Relaxed structures: Pm-3m ZrRu(110) on Im-3m Ta(110)

1 cell of ZrRu(110) on 2 of Ta(110), with [001] along [001]; the film is strained by +1.2% and +1.2% in the plane and −1.1% along its normal. The learned potential PET-MAD placed the film on the substrate, for up to three pairs of terminations. DFT then relaxed up to 6 Å on each side of the interface, with the rest of the substrate held and the rest of the film rigid, and the same atoms of each slab alone.

The interface (5 Ru, 10 Ta and 5 Zr atoms), relaxed in r2SCAN+rVV10:
20
Lattice="1.9018 2.6896 0 -3.8036 2.6896 0 0 0 34.56" pbc="T T F"
Ta -0.95 2.687 6.94
Ta -1.901 5.377 6.94
Ta -2.852 4.034 9.146
Ta 0 4.034 9.146
Ta 0 0 11.51
Ta -0.951 2.69 11.51
Ta -1.899 1.344 13.792
Ta -2.85 4.033 13.829
Ta -0.947 2.688 16.037
Ta -3.8 2.688 16.187
Ru -2.848 4.033 18.407
Zr -1.897 1.344 18.482
Zr -3.799 2.688 20.721
Ru -0.946 2.689 20.732
Zr -1.897 1.344 22.979
Ru -2.848 4.034 22.979
Zr -3.794 2.694 25.293
Ru -0.945 2.687 25.277
Ru -2.841 4.033 27.34
Zr -1.893 1.352 27.571

The slab of Im-3m Ta(110) alone (10 Ta atoms), relaxed in r2SCAN+rVV10:
10
Lattice="1.9018 2.6896 0 -3.8036 2.6896 0 0 0 22.4" pbc="T T F"
Ta -0.95 2.687 6.63
Ta -1.901 5.377 6.63
Ta -2.852 4.034 8.836
Ta 0 4.034 8.836
Ta 0 0 11.2
Ta -0.951 2.69 11.2
Ta -1.903 1.345 13.502
Ta 0.95 1.345 13.501
Ta -0.001 0.001 15.724
Ta -0.952 2.691 15.725

The strained slab of Pm-3m ZrRu(110) alone (5 Ru and 5 Zr atoms), relaxed in r2SCAN+rVV10:
10
Lattice="1.9018 2.6896 0 -3.8036 2.6896 0 0 0 22.4" pbc="T T F"
Zr -1.899 1.351 6.652
Ru -2.829 4.023 6.847
Zr -3.797 2.692 8.915
Ru -0.943 2.69 8.934
Zr -1.895 1.346 11.199
Ru -2.846 4.035 11.199
Zr -3.792 2.695 13.512
Ru -0.944 2.689 13.497
Ru -2.84 4.035 15.559
Zr -1.892 1.354 15.791
